Relaxed structures from a DFT study of RuCp adsorbed on Ru(0001) precovered with 3.9 CN per nm²

They can include metastable forms and reference structures, such as a clean host or a free molecule. Learned potentials proposed many of the starting structures, and made any amorphous part.

A slab (C9H5N4Ru65), relaxed in rev-vdW-DF2 with the first 32 atoms held:
83
Lattice="10.8425 0 0 -5.4212 9.3898 0 0 0 25" pbc="T T F"
Ru 0 1.565 6
Ru 2.711 1.565 6
Ru 5.421 1.565 6
Ru 8.132 1.565 6
Ru -1.355 3.912 6
Ru 1.355 3.912 6
Ru 4.066 3.912 6
Ru 6.777 3.912 6
Ru -2.711 6.26 6
Ru 0 6.26 6
Ru 2.711 6.26 6
Ru 5.421 6.26 6
Ru -4.066 8.607 6
Ru -1.355 8.607 6
Ru 1.355 8.607 6
Ru 4.066 8.607 6
Ru 1.355 0.783 8.138
Ru 4.066 0.783 8.138
Ru 6.777 0.783 8.138
Ru 9.487 0.783 8.138
Ru 0 3.13 8.138
Ru 2.711 3.13 8.138
Ru 5.421 3.13 8.138
Ru 8.132 3.13 8.138
Ru -1.355 5.477 8.138
Ru 1.355 5.477 8.138
Ru 4.066 5.477 8.138
Ru 6.777 5.477 8.138
Ru -2.711 7.825 8.138
Ru 0 7.825 8.138
Ru 2.711 7.825 8.138
Ru 5.421 7.825 8.138
Ru 5.433 1.549 10.25
Ru 6.788 3.91 10.247
Ru -2.714 6.272 10.249
Ru 0.005 1.572 10.259
Ru 2.71 1.552 10.278
Ru 8.131 1.572 10.257
Ru -1.342 3.912 10.265
Ru 1.349 3.913 10.26
Ru 4.072 3.921 10.26
Ru 0.001 6.255 10.282
Ru 2.71 6.251 10.297
Ru 5.42 6.261 10.272
Ru -4.071 8.608 10.277
Ru -1.356 8.595 10.254
Ru 1.364 8.607 10.291
Ru 4.062 8.605 10.253
Ru 1.373 0.759 12.322
Ru 8.142 3.115 12.311
Ru 5.424 3.163 12.327
Ru 6.788 5.451 12.335
Ru 0.025 7.791 12.321
Ru 4.081 0.739 12.355
Ru 6.73 0.784 12.386
Ru 9.478 0.846 12.359
Ru -0.068 3.107 12.382
Ru 2.723 3.078 12.357
Ru 4.074 5.446 12.367
Ru -1.389 5.46 12.354
Ru 1.341 5.514 12.404
Ru 2.695 7.774 12.382
Ru 5.384 7.803 12.358
Ru -2.724 7.881 12.376
C 1.273 3.95 13.698
C -2.721 6.537 13.811
C 4.035 8.93 13.804
C 4.924 1.975 14.014
N 5.472 0.835 14.12
N -2.72 5.393 14.282
N 4.043 7.798 14.297
N 2.071 3.187 14.367
Ru 4.112 3.704 14.596
H 5.672 6.144 15.231
C 5.138 5.331 15.71
H 6.713 3.75 15.939
H 3.067 6.172 15.915
C 5.687 4.069 16.105
C 3.756 5.352 16.092
C 3.471 4.111 16.746
C 4.647 3.316 16.754
H 4.737 2.306 17.144
H 2.494 3.793 17.1

A slab (C9H5N4Ru65), relaxed in rev-vdW-DF2 with the first 32 atoms held:
83
Lattice="10.8425 0 0 -5.4212 9.3898 0 0 0 25" pbc="T T F"
Ru 0 1.565 6
Ru 2.711 1.565 6
Ru 5.421 1.565 6
Ru 8.132 1.565 6
Ru -1.355 3.912 6
Ru 1.355 3.912 6
Ru 4.066 3.912 6
Ru 6.777 3.912 6
Ru -2.711 6.26 6
Ru 0 6.26 6
Ru 2.711 6.26 6
Ru 5.421 6.26 6
Ru -4.066 8.607 6
Ru -1.355 8.607 6
Ru 1.355 8.607 6
Ru 4.066 8.607 6
Ru 1.355 0.783 8.138
Ru 4.066 0.783 8.138
Ru 6.777 0.783 8.138
Ru 9.487 0.783 8.138
Ru 0 3.13 8.138
Ru 2.711 3.13 8.138
Ru 5.421 3.13 8.138
Ru 8.132 3.13 8.138
Ru -1.355 5.477 8.138
Ru 1.355 5.477 8.138
Ru 4.066 5.477 8.138
Ru 6.777 5.477 8.138
Ru -2.711 7.825 8.138
Ru 0 7.825 8.138
Ru 2.711 7.825 8.138
Ru 5.421 7.825 8.138
Ru 5.434 1.525 10.239
Ru 4.041 3.912 10.245
Ru 4.082 8.613 10.243
Ru 0.006 1.569 10.259
Ru 2.712 1.563 10.281
Ru 8.128 1.55 10.277
Ru -1.345 3.911 10.272
Ru 1.366 3.901 10.279
Ru 6.794 3.921 10.254
Ru -0.005 6.245 10.264
Ru -2.706 6.26 10.266
Ru 2.718 6.257 10.26
Ru 5.423 6.253 10.287
Ru -4.055 8.597 10.266
Ru -1.357 8.608 10.275
Ru 1.372 8.614 10.284
Ru 9.488 0.747 12.34
Ru 5.413 3.143 12.26
Ru 8.12 3.11 12.306
Ru 1.313 5.465 12.347
Ru 4.089 5.457 12.341
Ru -0.009 7.774 12.328
Ru 2.737 7.811 12.35
Ru 5.39 7.806 12.32
Ru 1.354 0.745 12.351
Ru 4.092 0.763 12.371
Ru 6.731 0.783 12.398
Ru 0.005 3.139 12.378
Ru 2.729 3.15 12.363
Ru -1.366 5.415 12.361
Ru 6.714 5.418 12.438
Ru -2.721 7.853 12.372
C 0.005 1.786 13.817
C -2.72 6.514 13.802
C 1.62 7.201 13.848
N 5.426 0.889 14.147
C 5.136 2.114 14.058
N -2.647 5.354 14.243
N -0.013 0.631 14.263
N 0.662 6.616 14.337
Ru 4.574 3.962 14.488
H 3.658 6.645 15.463
H 1.892 4.598 15.586
C 3.871 5.638 15.81
C 2.94 4.555 15.876
C 5.143 5.154 16.259
H 6.073 5.719 16.279
C 3.629 3.408 16.396
H 3.193 2.425 16.56
C 4.991 3.783 16.643
H 5.779 3.135 17.015

A slab (C9H5N4Ru65), relaxed in rev-vdW-DF2 with the first 32 atoms held:
83
Lattice="10.8425 0 0 -5.4212 9.3898 0 0 0 25" pbc="T T F"
Ru 0 1.565 6
Ru 2.711 1.565 6
Ru 5.421 1.565 6
Ru 8.132 1.565 6
Ru -1.355 3.912 6
Ru 1.355 3.912 6
Ru 4.066 3.912 6
Ru 6.777 3.912 6
Ru -2.711 6.26 6
Ru 0 6.26 6
Ru 2.711 6.26 6
Ru 5.421 6.26 6
Ru -4.066 8.607 6
Ru -1.355 8.607 6
Ru 1.355 8.607 6
Ru 4.066 8.607 6
Ru 1.355 0.783 8.138
Ru 4.066 0.783 8.138
Ru 6.777 0.783 8.138
Ru 9.487 0.783 8.138
Ru 0 3.13 8.138
Ru 2.711 3.13 8.138
Ru 5.421 3.13 8.138
Ru 8.132 3.13 8.138
Ru -1.355 5.477 8.138
Ru 1.355 5.477 8.138
Ru 4.066 5.477 8.138
Ru 6.777 5.477 8.138
Ru -2.711 7.825 8.138
Ru 0 7.825 8.138
Ru 2.711 7.825 8.138
Ru 5.421 7.825 8.138
Ru 6.794 3.909 10.241
Ru -2.707 6.269 10.25
Ru 5.431 1.547 10.254
Ru -0.003 1.573 10.259
Ru 2.711 1.555 10.293
Ru 8.119 1.566 10.289
Ru -1.335 3.906 10.272
Ru 1.35 3.914 10.26
Ru 4.077 3.922 10.251
Ru 0.002 6.25 10.265
Ru 2.711 6.249 10.293
Ru 5.421 6.263 10.281
Ru -4.066 8.608 10.261
Ru -1.352 8.607 10.254
Ru 1.361 8.608 10.28
Ru 4.059 8.594 10.261
Ru 1.354 0.716 12.349
Ru 9.426 0.729 12.344
Ru 8.118 3.128 12.314
Ru 5.435 3.185 12.324
Ru -1.378 5.453 12.348
Ru 6.794 5.464 12.334
Ru 0.027 7.788 12.314
Ru 2.691 7.801 12.325
Ru 5.382 7.806 12.323
Ru 4.083 0.742 12.366
Ru 6.757 0.747 12.421
Ru 2.744 3.105 12.37
Ru 1.344 5.524 12.39
Ru 4.075 5.499 12.36
Ru -2.705 7.864 12.365
Ru -0.047 3.126 12.506
C 1.371 4.008 13.73
C -0.121 1.615 13.778
C -2.695 6.537 13.814
N 5.436 0.972 14.101
C 4.929 2.132 14.059
N 0.075 0.495 14.271
N -2.626 5.395 14.282
N 2.213 3.312 14.419
Ru 4.196 3.911 14.581
H 5.842 6.376 15.075
C 5.23 5.636 15.581
H 3.191 6.591 15.582
C 3.833 5.762 15.869
H 6.708 4.022 16.079
C 5.691 4.399 16.139
C 3.447 4.616 16.63
C 4.577 3.772 16.801
H 2.436 4.386 16.955
H 4.592 2.814 17.312

A slab (C9H5N4Ru65), relaxed in rev-vdW-DF2 with the first 32 atoms held:
83
Lattice="10.8425 0 0 -5.4212 9.3898 0 0 0 25" pbc="T T F"
Ru 0 1.565 6
Ru 2.711 1.565 6
Ru 5.421 1.565 6
Ru 8.132 1.565 6
Ru -1.355 3.912 6
Ru 1.355 3.912 6
Ru 4.066 3.912 6
Ru 6.777 3.912 6
Ru -2.711 6.26 6
Ru 0 6.26 6
Ru 2.711 6.26 6
Ru 5.421 6.26 6
Ru -4.066 8.607 6
Ru -1.355 8.607 6
Ru 1.355 8.607 6
Ru 4.066 8.607 6
Ru 1.355 0.783 8.138
Ru 4.066 0.783 8.138
Ru 6.777 0.783 8.138
Ru 9.487 0.783 8.138
Ru 0 3.13 8.138
Ru 2.711 3.13 8.138
Ru 5.421 3.13 8.138
Ru 8.132 3.13 8.138
Ru -1.355 5.477 8.138
Ru 1.355 5.477 8.138
Ru 4.066 5.477 8.138
Ru 6.777 5.477 8.138
Ru -2.711 7.825 8.138
Ru 0 7.825 8.138
Ru 2.711 7.825 8.138
Ru 5.421 7.825 8.138
Ru 8.132 1.579 10.245
Ru 0.005 1.564 10.267
Ru 2.714 1.552 10.271
Ru 5.431 1.555 10.26
Ru -1.361 3.912 10.258
Ru 1.346 3.911 10.276
Ru 4.084 3.919 10.259
Ru 6.793 3.907 10.255
Ru -0.004 6.248 10.263
Ru 2.722 6.244 10.275
Ru -2.71 6.259 10.267
Ru 5.42 6.261 10.279
Ru -4.06 8.597 10.268
Ru -1.359 8.593 10.267
Ru 1.357 8.609 10.281
Ru 4.07 8.61 10.253
Ru 4.09 0.742 12.348
Ru 2.728 3.146 12.323
Ru 8.135 3.137 12.321
Ru 6.802 5.477 12.317
Ru -2.738 7.829 12.321
Ru 0.002 7.795 12.339
Ru 2.739 7.8 12.337
Ru 1.361 0.776 12.362
Ru 6.734 0.785 12.379
Ru 9.455 0.831 12.35
Ru -0.03 3.076 12.381
Ru 5.438 3.169 12.36
Ru -1.417 5.442 12.388
Ru 4.071 5.44 12.354
Ru 1.373 5.502 12.351
Ru 5.426 7.802 12.366
C -0.235 6.081 13.828
C 4.044 8.927 13.811
C 1.297 2.377 13.851
C 5.002 1.939 14.021
N 5.515 0.787 14.124
N 0.784 6.565 14.32
N 4.102 7.794 14.288
N 2.297 2.817 14.427
Ru 4.098 3.573 14.742
H 5.72 6.105 15.031
C 5.235 5.319 15.604
H 6.838 3.755 15.787
H 3.184 6.174 15.945
C 5.83 4.088 16.024
C 3.897 5.372 16.116
C 4.862 3.367 16.801
C 3.674 4.166 16.845
H 5.003 2.391 17.258
H 2.737 3.875 17.314

A slab (C9H5N4Ru65), relaxed in rev-vdW-DF2 with the first 32 atoms held:
83
Lattice="10.8425 0 0 -5.4212 9.3898 0 0 0 25" pbc="T T F"
Ru 0 1.565 6
Ru 2.711 1.565 6
Ru 5.421 1.565 6
Ru 8.132 1.565 6
Ru -1.355 3.912 6
Ru 1.355 3.912 6
Ru 4.066 3.912 6
Ru 6.777 3.912 6
Ru -2.711 6.26 6
Ru 0 6.26 6
Ru 2.711 6.26 6
Ru 5.421 6.26 6
Ru -4.066 8.607 6
Ru -1.355 8.607 6
Ru 1.355 8.607 6
Ru 4.066 8.607 6
Ru 1.355 0.783 8.138
Ru 4.066 0.783 8.138
Ru 6.777 0.783 8.138
Ru 9.487 0.783 8.138
Ru 0 3.13 8.138
Ru 2.711 3.13 8.138
Ru 5.421 3.13 8.138
Ru 8.132 3.13 8.138
Ru -1.355 5.477 8.138
Ru 1.355 5.477 8.138
Ru 4.066 5.477 8.138
Ru 6.777 5.477 8.138
Ru -2.711 7.825 8.138
Ru 0 7.825 8.138
Ru 2.711 7.825 8.138
Ru 5.421 7.825 8.138
Ru -0.005 1.569 10.271
Ru 2.707 1.557 10.289
Ru 5.432 1.557 10.255
Ru 8.129 1.565 10.259
Ru -1.344 3.902 10.258
Ru 1.347 3.911 10.259
Ru 4.075 3.915 10.255
Ru 6.795 3.91 10.258
Ru 2.711 6.247 10.289
Ru -2.705 6.262 10.252
Ru 0.008 6.257 10.264
Ru 5.421 6.257 10.266
Ru -4.061 8.601 10.274
Ru -1.357 8.601 10.26
Ru 1.359 8.611 10.283
Ru 4.062 8.597 10.255
Ru 1.358 0.767 12.324
Ru 8.147 3.103 12.315
Ru 5.429 3.177 12.332
Ru 6.772 5.488 12.337
Ru 0.022 7.796 12.318
Ru 5.413 7.833 12.339
Ru -2.732 7.857 12.347
Ru 4.085 0.748 12.359
Ru 6.732 0.791 12.396
Ru 9.492 0.819 12.352
Ru -0.073 3.123 12.392
Ru 2.727 3.092 12.364
Ru 4.073 5.45 12.356
Ru -1.352 5.462 12.369
Ru 1.342 5.521 12.397
Ru 2.656 7.785 12.388
C 1.275 3.968 13.703
C -2.489 6.176 13.802
C 3.827 8.509 13.797
C 4.906 2.011 14.037
N 5.451 0.869 14.126
N 4.827 9.094 14.239
N -3.422 6.799 14.311
N 2.083 3.223 14.376
Ru 4.117 3.758 14.594
H 5.055 6.591 15.188
H 6.776 4.582 15.666
C 4.799 5.648 15.657
C 5.723 4.588 15.93
H 2.603 5.828 16.076
C 3.522 5.252 16.152
C 5.022 3.556 16.638
C 3.669 3.96 16.78
H 5.446 2.611 16.968
H 2.87 3.374 17.226
